Relaxed point defects in C18B23N23 (Cm)

Each is one defect in a periodic cell, named by the atoms that it adds and removes. Nearby atoms may have rearranged, and its site needn't be the most stable one. Unless it was free, the lattice is the bulk crystal's, which may come from another functional.

One interstitial B atom (B70C54N69, charge -2, atomic moments summing to 0.6 μB), loosely relaxed in r2SCAN+rVV10:
193
Lattice="3.8551 0 7.9082 -8.8173 0 4.0219 1.9276 -19.9215 3.9541" pbc="T T T"
C -0.611 -2.45 1.255
C -0.635 -0.01 1.255
C -0.861 -3.672 1.914
C -0.904 -1.225 1.915
B -0.845 -6.17 2
C -1.458 -1.234 3.241
N -1.404 -6.139 3.336
C -1.418 -3.692 3.251
N -1.346 -11.158 3.378
N -1.382 -8.651 3.356
N -4.952 -3.749 3.401
N -4.995 -1.249 3.382
C 1.881 -17.463 3.919
C -1.679 -4.901 3.94
C -1.713 -2.463 3.909
C -1.747 -0.011 3.897
C 1.937 -15.021 3.984
B 1.952 -12.523 4.045
B 1.948 -10.012 4.029
B -1.644 -9.911 4.026
B 1.944 -7.501 4.02
B -1.669 -7.401 4.017
B 1.957 -4.993 4.024
B 1.93 -2.493 4.013
B -1.579 -12.42 4.059
B -5.21 -4.995 4.069
B -5.243 -2.495 4.055
C 1.314 -17.487 5.235
C -2.221 -4.883 5.242
C -2.263 -2.448 5.234
C -2.297 -0.007 5.226
C 1.385 -15.041 5.264
N -2.205 -9.914 5.349
N 1.385 -7.499 5.345
N -2.222 -7.423 5.339
N 1.374 -2.497 5.339
N -2.222 -17.419 5.353
N -2.068 -14.916 5.416
N 1.389 -12.493 5.359
N -2.154 -12.412 5.373
N -5.775 -10.002 5.4
N 1.384 -9.998 5.35
N -5.777 -7.501 5.393
N -5.762 -5 5.397
N 1.403 -4.999 5.351
N -5.793 -2.497 5.384
C 1.015 -18.71 5.873
C 1.054 -16.261 5.909
C -2.514 -3.669 5.895
C -2.556 -1.219 5.896
B -2.52 -18.663 6.009
B 1.082 -13.747 6.006
B -2.456 -11.173 6.023
B 1.104 -11.249 6.013
B -2.488 -8.672 6.005
B 1.106 -8.748 6.007
B -2.502 -6.167 5.977
B 1.119 -6.244 6.008
B 1.117 -3.743 6.007
B -6.077 -1.241 6.039
B 1.084 -1.243 5.994
B -2.392 -16.171 6.075
B -2.34 -13.669 6.09
B -6.04 -11.253 6.067
B -6.047 -8.752 6.057
B -6.042 -6.245 6.055
B -6.047 -3.744 6.053
C 0.448 -18.707 7.189
C 0.464 -16.262 7.201
C -3.071 -3.687 7.229
C -3.105 -1.224 7.222
N -3.079 -18.669 7.332
C -6.628 -16.239 7.297
N 0.491 -13.762 7.303
N 0.528 -11.255 7.326
N -3.009 -11.159 7.348
N 0.545 -8.751 7.33
N -3.046 -8.651 7.329
N 0.564 -6.25 7.335
N -3.061 -6.137 7.312
N 0.559 -3.747 7.332
N 0.525 -1.247 7.318
N -2.856 -16.18 7.414
N -6.595 -13.783 7.395
N -2.777 -13.647 7.44
N -6.588 -11.267 7.396
N -6.602 -8.757 7.385
N -6.595 -6.252 7.383
N -6.6 -3.748 7.38
N -6.63 -1.246 7.368
C 0.165 -17.481 7.841
C 3.796 -2.461 7.839
C 3.781 -0.001 7.839
B 3.844 -7.4 7.949
C -3.334 -4.898 7.917
C 3.83 -4.9 7.87
C -3.363 -2.454 7.887
B -3.346 -19.913 7.995
B 3.833 -19.912 7.956
B -3.245 -17.402 8.025
B 3.851 -17.41 7.964
C 0.217 -15.032 7.964
B 0.234 -12.514 7.99
B 0.26 -10.006 7.992
B -3.298 -9.915 8
B 3.865 -9.914 7.955
B 0.279 -7.499 7.993
B -3.326 -7.4 7.992
B 0.298 -4.993 7.998
B 0.269 -2.494 7.988
B -3.167 -12.43 8.05
B -2.675 -14.93 8.264
C -1.065 -15.016 8.891
C -0.397 -17.485 9.172
C -3.876 -4.883 9.218
C 3.288 -4.885 9.173
C -3.916 -2.443 9.212
N -3.888 -19.916 9.328
N 3.272 -19.917 9.281
N 3.301 -17.415 9.295
N 3.414 -14.915 9.335
N -0.312 -12.477 9.312
N 3.341 -12.417 9.303
N -0.294 -9.994 9.317
N -3.845 -9.919 9.332
N 3.308 -9.918 9.283
N -0.278 -7.498 9.319
N -3.876 -7.426 9.316
N 3.293 -7.425 9.272
N -0.256 -4.999 9.325
N -0.288 -2.499 9.313
N -3.795 -17.416 9.364
N -3.628 -14.918 9.446
N -3.734 -12.416 9.382
B 0.421 -15.05 9.517
C -0.651 -18.694 9.84
C -0.635 -16.229 9.843
B 3.008 -18.664 9.948
B 3.028 -8.673 9.938
C -4.168 -3.666 9.868
C -4.206 -1.215 9.875
B -4.132 -18.656 9.997
B -4.03 -16.152 10.034
B 3.098 -16.165 9.985
B -0.537 -13.779 9.972
B -3.995 -13.688 10.044
B 3.122 -13.673 9.994
B -0.569 -11.255 9.976
B -4.08 -11.18 10.007
B 3.053 -11.173 9.955
B -4.133 -8.676 9.984
B -0.556 -8.749 9.981
B -4.155 -6.169 9.952
B -0.539 -6.244 9.984
B -0.543 -3.744 9.983
B -0.582 -1.244 9.965
C -1.193 -18.688 11.18
C -1.201 -16.224 11.202
C -4.727 -3.691 11.203
C -4.759 -1.229 11.199
N -4.707 -18.664 11.319
N 2.451 -18.668 11.272
N -4.667 -16.165 11.334
N 2.571 -16.169 11.321
N -1.176 -13.785 11.306
N -4.64 -13.665 11.342
N 2.631 -13.66 11.343
N -1.109 -11.266 11.318
N -4.665 -11.162 11.326
N -1.102 -8.756 11.313
N -4.687 -8.653 11.312
N -1.088 -6.252 11.314
N -4.712 -6.14 11.288
C -1.458 -19.91 11.836
B 2.169 -19.915 11.931
C -1.463 -17.447 11.856
C -1.443 -15.01 11.909
B 2.216 -17.414 11.952
B -4.9 -14.92 12.01
B 2.326 -14.918 11.998
B -1.399 -12.528 11.979
B -4.93 -12.423 11.992
B -1.371 -10.016 11.975
B -1.367 -7.502 11.973
C -2.01 -19.918 13.171
C -1.994 -17.472 13.193
C -1.946 -15.04 13.219
N 1.603 -19.919 13.251
N -1.927 -12.499 13.316
C -2.277 -18.697 13.842
C -2.233 -16.251 13.871
B -2.197 -13.752 13.968
C -2.825 -18.695 15.167

One interstitial C atom (B69C55N69, charge +2), loosely relaxed in r2SCAN+rVV10:
193
Lattice="3.8551 0 7.9082 -8.8173 0 4.0219 1.9276 -19.9215 3.9541" pbc="T T T"
C -0.654 -2.428 1.231
C -0.881 -3.653 1.9
C -0.962 -1.207 1.881
B -0.789 -6.168 2.02
C -1.456 -3.673 3.217
C -1.521 -1.211 3.197
N -1.375 -6.128 3.34
N -1.316 -11.152 3.391
N -1.31 -8.643 3.382
N -5.048 -3.745 3.402
N -5.059 -1.243 3.376
C 1.815 -17.455 3.868
C 1.886 -15.009 3.932
C -1.688 -4.898 3.929
C -1.782 -2.44 3.858
B 1.951 -12.517 4.043
B -1.614 -12.407 4.045
B -1.614 -7.397 4.032
B 1.863 -2.503 4.012
B -1.578 -9.902 4.053
B -5.22 -4.988 4.085
B 1.972 -5.003 4.055
B -5.299 -2.495 4.061
C 1.237 -19.911 5.171
C 1.265 -17.47 5.192
C 1.345 -15.037 5.231
C -2.229 -4.868 5.218
C -2.356 -2.42 5.168
N -2.279 -17.408 5.341
N 1.289 -2.509 5.333
N 1.257 0.001 5.306
N -2.225 -14.908 5.357
N 1.403 -12.502 5.366
N -2.167 -12.407 5.373
N -5.686 -10.011 5.449
N 1.469 -10.011 5.395
N -2.125 -9.908 5.382
N 1.487 -7.511 5.406
N -2.155 -7.415 5.356
N -5.717 -5.002 5.437
N 1.395 -5.008 5.377
N -5.83 -2.499 5.398
N -5.664 -7.51 5.462
C 0.968 -18.686 5.845
C -2.585 -3.64 5.834
C -2.647 -1.206 5.837
C 1.031 -16.248 5.867
B -2.56 -18.658 6.002
B -2.532 -16.159 6.009
B -2.471 -13.66 6.026
B 1.095 -13.745 5.987
B 1.167 -11.252 6.046
B -2.412 -11.159 6.043
B -2.391 -8.664 6.042
B 1.172 -6.261 6.044
B -2.43 -6.17 5.992
B 1.032 -3.757 6.003
B -6.149 -1.247 6.034
B 0.998 -1.248 5.977
B -5.995 -11.251 6.095
B -5.944 -8.759 6.118
B 1.21 -8.762 6.062
B -5.957 -6.251 6.111
B -6.057 -3.749 6.073
C 0.416 -18.682 7.165
C -6.692 -16.234 7.243
C 0.478 -16.233 7.2
C -3.096 -3.637 7.164
C -3.197 -1.212 7.165
N -3.132 -18.663 7.323
N -3.09 -16.16 7.334
N 0.536 -13.789 7.326
N 0.392 -3.772 7.307
N 0.458 -1.248 7.306
N -6.633 -13.786 7.37
N -3.024 -13.656 7.353
N -6.552 -11.273 7.417
N 0.621 -11.279 7.374
N -2.959 -11.15 7.373
N -6.5 -8.764 7.442
N 0.662 -8.773 7.393
N -2.912 -8.638 7.382
N -6.513 -6.255 7.438
N 0.585 -6.272 7.365
N -2.879 -6.136 7.354
N -6.621 -3.756 7.398
N -6.713 -1.252 7.358
C 0.126 -19.907 7.816
C 0.165 -17.452 7.845
C -3.421 -2.429 7.839
C 3.761 -2.435 7.822
B 3.738 -19.918 7.935
B 3.764 -17.414 7.938
C 0.237 -15.009 7.912
B 0.134 -5.037 7.919
B -3.413 -19.916 7.984
B -3.391 -17.412 7.987
B -3.328 -14.911 8.006
B 3.834 -14.913 7.959
B 0.306 -12.521 8.024
B -3.264 -12.405 8.024
B -3.2 -9.899 8.043
B 0.364 -7.53 8.044
C -2.997 -4.848 7.962
B 0.159 -2.489 7.972
B -6.796 -10.014 8.091
B 0.382 -10.025 8.052
B -6.775 -7.508 8.1
B -3.144 -7.387 8.054
C -0.433 -19.911 9.14
C -2.012 -4.514 9.062
C -0.388 -17.47 9.169
C -0.307 -15.036 9.21
N -0.663 -5.136 9.188
C 3.328 -4.872 9.177
C -3.947 -2.44 9.198
N -3.975 -19.918 9.311
N -3.955 -17.413 9.31
N 3.212 -17.414 9.265
N -3.884 -14.91 9.332
N 3.28 -14.911 9.286
N -0.241 -12.507 9.347
N 3.344 -12.409 9.305
N 3.392 -9.909 9.316
N 3.375 -7.414 9.305
N -0.36 -2.468 9.29
N -3.818 -12.407 9.351
N -0.153 -10.025 9.386
N -3.745 -9.906 9.374
N -0.157 -7.544 9.389
N -3.657 -7.408 9.403
C -3.455 -4.854 9.423
C -0.692 -18.684 9.819
C -0.623 -16.247 9.846
C -4.283 -1.217 9.835
B 2.924 -18.665 9.923
B 2.971 -16.163 9.937
B -1.002 -3.651 9.852
C -4.093 -3.634 9.933
B -4.246 -18.665 9.967
B -4.197 -16.163 9.981
B -4.126 -13.661 10.002
B -0.557 -13.747 9.968
B 3.038 -13.662 9.956
B -0.47 -11.262 10.034
B -4.054 -11.159 10.024
B 3.096 -11.161 9.973
B -3.987 -8.663 10.044
B 3.111 -8.667 9.972
B -0.593 -6.346 10.016
B -0.621 -1.233 9.963
B -0.414 -8.788 10.064
B -3.911 -6.177 10.062
C -1.248 -18.681 11.14
C -1.18 -16.232 11.176
C -4.692 -3.665 11.213
C -4.819 -1.216 11.162
N -4.805 -18.667 11.292
N 2.382 -18.663 11.253
N -4.751 -16.162 11.307
N 2.42 -16.161 11.264
N -1.119 -13.788 11.304
N -4.68 -13.658 11.329
N 2.485 -13.658 11.283
N -1.07 -6.27 11.348
N -4.584 -6.126 11.342
N -1.027 -11.278 11.356
N -4.608 -11.153 11.35
N -0.975 -8.773 11.384
N -4.561 -8.642 11.362
C -1.541 -19.903 11.793
C 5.642 -19.908 11.755
C -1.497 -17.452 11.822
B 2.118 -19.913 11.922
B 2.128 -17.412 11.921
C -1.42 -15.009 11.887
B 2.184 -14.912 11.937
C -4.91 -4.899 11.928
B -1.35 -12.519 12.002
B -4.917 -12.407 12.001
B -1.273 -10.022 12.035
B -4.86 -9.902 12.016
B -1.271 -7.521 12.043
B -4.864 -7.398 12.017
C -2.091 -19.914 13.117
C -2.05 -17.469 13.143
C -1.965 -15.034 13.185
N 1.584 -19.905 13.256
N -1.904 -12.502 13.322
C -2.35 -18.688 13.792
C -2.282 -16.246 13.82
B -2.216 -13.744 13.942
C -2.896 -18.685 15.116

One interstitial N atom (B69C54N70, charge +1), loosely relaxed in r2SCAN+rVV10:
193
Lattice="3.8551 0 7.9082 -8.8173 0 4.0219 1.9276 -19.9215 3.9541" pbc="T T T"
C -0.568 -2.447 1.244
C -0.823 -3.665 1.91
C -0.85 -1.217 1.899
B -0.883 -6.181 1.996
C -1.37 -3.682 3.243
C -1.4 -1.219 3.222
N -1.407 -11.167 3.376
N -1.415 -8.659 3.373
N -1.376 -6.136 3.351
N -4.942 -1.261 3.409
N -4.803 -3.76 3.465
C -1.626 -4.899 3.937
C -1.664 -2.445 3.886
B 1.884 -12.516 4
B -1.659 -12.423 4.043
B 1.855 -10.011 3.983
B -1.674 -9.915 4.043
B 1.869 -7.508 3.991
B -1.66 -7.404 4.038
B 1.911 -5.008 4.009
B 1.909 -2.511 4.009
B 1.907 -0.011 4.009
B -5.04 -5.014 4.14
B -5.168 -2.515 4.087
B -5.238 -0.012 4.061
C 1.346 -19.919 5.2
C 1.362 -17.473 5.212
C 1.382 -15.039 5.234
C -2.165 -4.87 5.24
C -2.227 -2.426 5.198
N 1.333 -12.5 5.321
N 1.287 -10.007 5.305
N 1.289 -7.508 5.307
N 1.354 -5.01 5.334
N 1.352 -2.51 5.334
N 1.352 -0.009 5.335
N -2.201 -17.428 5.372
N -2.186 -14.925 5.379
N -2.209 -12.421 5.372
N -5.802 -10.006 5.38
N -2.213 -9.916 5.376
N -5.719 -7.509 5.415
N -2.187 -7.421 5.369
N -5.687 -5.012 5.429
N -5.76 -2.512 5.4
N -5.8 -0.01 5.385
C -2.477 -3.644 5.844
C 1.079 -18.693 5.867
C 1.102 -16.247 5.882
C -2.514 -1.208 5.867
B -2.483 -18.681 6.028
B -2.466 -16.18 6.038
B -2.474 -13.677 6.034
B 1.084 -13.749 5.964
B -6.096 -11.247 6.033
B -2.493 -11.171 6.03
B 1.04 -11.248 5.977
B -6.072 -8.753 6.044
B 1.014 -8.754 5.97
B -2.479 -8.667 6.035
B 1.062 -6.256 5.99
B -2.446 -6.166 5.996
B 1.093 -3.758 6.003
B -6.07 -1.262 6.047
B 1.08 -1.26 5.998
B -6.015 -6.255 6.067
B -6.024 -3.761 6.063
C 0.527 -18.691 7.192
C 0.548 -16.234 7.218
C -3.025 -3.649 7.171
C -3.076 -1.213 7.199
C -6.623 -16.233 7.26
N -6.641 -13.788 7.348
N 0.528 -13.789 7.306
N 0.495 -11.272 7.307
N -3.074 -11.164 7.344
N -6.683 -8.763 7.346
N 0.475 -8.762 7.303
N -3.072 -8.638 7.35
N 0.54 -6.26 7.33
N -2.975 -6.108 7.344
N 0.575 -3.759 7.343
N 0.54 -1.259 7.329
N -3.039 -18.68 7.354
N -3.02 -16.178 7.364
N -3.032 -13.673 7.359
N -6.671 -11.272 7.35
N -6.642 -6.261 7.363
N -6.619 -3.761 7.374
N -6.638 -1.261 7.368
C 0.248 -19.912 7.844
C -6.908 -17.46 7.909
C 0.264 -17.459 7.865
C -6.894 -15.014 7.949
C 0.276 -15.013 7.907
B 3.697 -9.932 7.916
B 3.635 -7.437 7.917
C 3.831 -4.925 7.87
C -3.168 -4.837 7.859
C -3.331 -2.425 7.858
B -3.302 -17.431 8.021
B 3.859 -17.432 7.976
B -3.293 -14.93 8.025
B 3.865 -14.934 7.979
B 0.242 -12.515 7.983
B -3.34 -12.423 8.006
B 3.798 -12.431 7.953
B 0.221 -10.011 7.971
B -3.395 -9.912 7.985
B 0.249 -7.506 7.989
B -3.353 -7.393 8.028
B 0.339 -5.006 8.025
B 0.304 -2.509 8.006
B 0.266 -0.009 7.992
C -0.31 -19.914 9.174
C -0.289 -17.473 9.192
C -0.267 -15.038 9.214
C 3.29 -4.884 9.165
C -3.914 -2.432 9.182
N -3.854 -17.431 9.348
N 3.308 -17.429 9.303
N 3.317 -14.928 9.309
N -0.3 -12.498 9.307
N -3.918 -12.435 9.323
N 3.26 -12.428 9.287
N -0.305 -10.005 9.309
N -4.045 -9.95 9.268
N 3.193 -9.932 9.263
N -4.078 -7.475 9.274
N -0.253 -7.505 9.335
N 3.156 -7.441 9.258
C -3.375 -4.74 9.283
N -0.216 -2.509 9.347
N -0.285 -0.008 9.319
N -3.846 -14.931 9.352
N -0.105 -5.006 9.387
C -0.578 -18.688 9.844
C -4.206 -1.21 9.844
C -0.551 -16.245 9.861
B -0.561 -13.746 9.946
B 2.971 -11.18 9.945
B -4.382 -8.719 9.911
B 2.929 -8.689 9.934
C -4.093 -3.638 9.884
B -4.141 -18.683 10.004
B 3.021 -18.681 9.958
B -4.121 -16.184 10.014
B 3.043 -16.182 9.97
B -4.154 -13.686 10
B 3.023 -13.681 9.962
B -4.258 -11.194 9.959
B -0.572 -11.246 9.971
B -0.532 -8.75 9.99
B -0.438 -6.251 10.043
N -2.75 -5.66 9.985
B -0.406 -3.758 10.041
B -0.529 -1.26 9.992
B -3.939 -6.4 10.217
C -1.14 -18.686 11.17
C -1.111 -16.229 11.194
N -4.927 -8.681 11.246
C -4.662 -3.703 11.203
C -4.727 -1.229 11.178
N -4.699 -18.681 11.329
N 2.467 -18.679 11.285
N -4.675 -16.18 11.341
N 2.489 -16.177 11.296
N -1.121 -13.786 11.284
N -4.707 -13.679 11.328
N 2.48 -13.673 11.294
N -1.121 -11.27 11.299
N -4.811 -11.18 11.287
N -1.045 -8.761 11.335
N -4.852 -6.175 11.297
N -0.784 -6.269 11.451
C -1.432 -19.901 11.821
C -1.401 -17.454 11.842
C -4.978 -2.463 11.85
C -1.382 -15.011 11.883
B 2.206 -17.43 11.953
B 2.221 -14.929 11.96
B -1.401 -12.514 11.963
B -1.372 -10.009 11.97
B -1.219 -7.505 12.035
C -1.993 -19.911 13.144
C -1.954 -17.47 13.165
C -1.927 -15.036 13.188
N -1.958 -12.497 13.281
C -2.245 -18.689 13.818
C -2.211 -16.245 13.834
B -2.223 -13.746 13.919
C -2.794 -18.694 15.145
C -3.07 -19.916 15.8

One interstitial N atom (B69C54N70, charge -1), loosely relaxed in r2SCAN+rVV10:
193
Lattice="3.8551 0 7.9082 -8.8173 0 4.0219 1.9276 -19.9215 3.9541" pbc="T T T"
C -0.492 -2.459 1.277
C -0.524 -0.004 1.28
C -0.776 -3.68 1.931
C -0.789 -1.229 1.934
B -0.902 -6.178 1.98
N -1.511 -8.66 3.315
N -1.411 -6.143 3.332
C -1.347 -3.691 3.264
C -1.349 -1.225 3.254
N -4.87 -1.259 3.442
N -4.764 -3.76 3.49
C 1.913 -15.018 3.925
C -1.632 -4.909 3.945
C -1.623 -2.462 3.917
C -1.633 0 3.914
B 1.853 -12.515 3.987
B -1.711 -12.424 4.003
B 1.822 -10.003 3.982
B -1.766 -9.916 3.982
B 1.879 -7.498 4.01
B -1.736 -7.403 3.997
B -5.093 -2.519 4.122
B -5.169 -0.012 4.089
B -4.988 -5.031 4.164
C 1.386 -17.473 5.226
C 1.373 -15.036 5.227
C -2.189 -2.441 5.23
N 1.291 -12.49 5.306
N -2.265 -12.427 5.33
N 1.231 -9.995 5.296
N -2.304 -9.926 5.314
N 1.254 -7.499 5.308
N -2.231 -7.433 5.34
C -2.16 -4.883 5.251
N -2.155 -17.425 5.382
N -2.179 -14.925 5.368
N -5.84 -10 5.375
N -5.682 -7.51 5.449
N 1.385 -5.006 5.363
N -5.665 -2.508 5.446
N 1.437 -2.505 5.375
N -5.731 -0.007 5.413
N 1.426 -0.005 5.364
N -5.59 -5.011 5.483
C 1.119 -18.703 5.89
C 1.11 -16.251 5.882
C -2.453 -3.662 5.879
C -2.472 -1.216 5.898
B -2.439 -16.179 6.038
B -2.496 -13.681 6.008
B 1.052 -13.745 5.953
B -6.132 -11.243 6.022
B -2.568 -11.177 5.977
B 0.977 -11.241 5.959
B -2.551 -8.677 5.986
B 0.939 -8.738 5.961
B -2.453 -6.178 5.994
B 1.014 -6.246 5.996
B 1.141 -3.753 6.037
B 1.16 -1.256 6.033
B -2.423 -18.677 6.05
B -6.072 -8.745 6.056
B -5.946 -6.253 6.109
B -5.923 -3.76 6.114
B -5.981 -1.26 6.085
C 0.565 -18.695 7.211
C 0.551 -16.229 7.22
C -3.002 -3.668 7.212
C -3.031 -1.218 7.22
C -6.617 -16.234 7.266
N -6.661 -13.78 7.337
N 0.494 -13.775 7.288
N -3.052 -13.676 7.335
N -6.704 -11.265 7.343
N 0.409 -11.26 7.278
N -3.143 -11.174 7.294
N -3.139 -8.662 7.295
N 0.335 -8.745 7.268
N 0.394 -6.248 7.291
N -2.957 -6.139 7.35
N -2.981 -18.679 7.375
N -2.994 -16.177 7.363
N -6.69 -8.756 7.358
N -6.589 -6.255 7.401
N -6.526 -3.758 7.423
N 0.594 -3.752 7.361
N -6.551 -1.257 7.407
N 0.615 -1.252 7.362
C -6.885 -17.465 7.922
C 0.283 -17.458 7.878
C 0.259 -15.014 7.901
B 3.771 -12.428 7.924
B 0.087 -9.997 7.93
B -3.454 -9.92 7.939
B 3.663 -9.924 7.881
B 0.005 -7.482 7.939
B 3.661 -7.421 7.897
C -3.135 -4.876 7.925
C -3.287 -2.45 7.884
B -3.258 -17.43 8.031
B -3.285 -14.932 8.015
B 3.877 -14.931 7.97
B 0.18 -12.511 7.956
B -3.38 -12.428 7.971
B -3.36 -7.411 7.993
B 0.223 -4.995 8.009
B 0.352 -2.503 8.033
B 0.338 -0.005 8.021
B -6.841 -5.003 8.074
B -6.816 -2.507 8.075
B -6.835 -0.007 8.061
C -0.27 -19.917 9.199
C -0.27 -17.468 9.201
C -0.28 -15.033 9.203
N -4.082 -9.948 9.233
N 3.13 -9.929 9.218
N -0.67 -7.479 9.203
N 3.124 -7.436 9.222
C 3.332 -4.892 9.179
C -3.838 -2.448 9.211
C -3.875 0 9.213
N 3.354 -17.426 9.315
N -3.835 -14.928 9.343
N 3.33 -14.925 9.299
N -0.363 -12.488 9.282
N -3.95 -12.434 9.292
N 3.225 -12.427 9.255
N -0.465 -9.991 9.255
N -4.035 -7.473 9.255
N -0.315 -4.982 9.318
C -3.287 -4.781 9.333
N -0.211 -0.001 9.349
N -3.812 -17.428 9.358
N -0.16 -2.496 9.373
C -0.548 -18.697 9.861
C -0.546 -16.248 9.858
B -0.599 -13.743 9.932
B 3.009 -13.68 9.94
B -4.293 -11.19 9.925
B -0.674 -11.235 9.934
B 2.911 -11.178 9.899
B -4.377 -8.704 9.886
B -0.775 -8.718 9.903
B 2.858 -8.682 9.884
B -1.01 -6.166 9.944
C -3.92 -3.656 9.939
C -4.139 -1.224 9.875
B -4.082 -18.68 10.024
B 3.082 -18.678 9.979
B -4.093 -16.181 10.015
B 3.072 -16.179 9.971
B -4.163 -13.685 9.981
B -0.44 -3.754 10.031
B -0.456 -1.254 10.025
N -2.583 -5.707 10.106
B -3.821 -6.39 10.192
C -1.107 -18.692 11.18
C -1.107 -16.23 11.196
N 2.372 -11.17 11.232
N -4.926 -8.674 11.223
C -4.645 -1.237 11.217
N 2.532 -18.675 11.307
N -4.647 -16.178 11.341
N 2.519 -16.175 11.297
N -1.155 -13.779 11.269
N -4.714 -13.676 11.31
N 2.461 -13.673 11.269
N -1.213 -11.263 11.268
N -4.844 -11.178 11.255
N -1.191 -8.751 11.288
N -4.752 -6.171 11.303
C -4.516 -3.711 11.262
N -4.637 -18.677 11.35
N -0.781 -6.286 11.454
C -1.387 -19.917 11.835
C -1.382 -17.459 11.852
C -1.396 -15.017 11.88
B 2.227 -14.929 11.948
B -1.454 -12.513 11.94
B -1.462 -9.996 11.939
C -4.885 -4.932 11.919
C -4.871 -2.48 11.896
C -4.936 -0.011 11.875
B -4.912 -17.429 12.009
B 2.255 -17.427 11.964
B -1.243 -7.492 12.029
C -1.933 -17.476 13.177
C -1.937 -15.04 13.182
N -1.999 -12.494 13.267
C -2.213 -18.705 13.84
C -2.203 -16.256 13.835
B -2.248 -13.748 13.909
C -2.755 -18.704 15.165
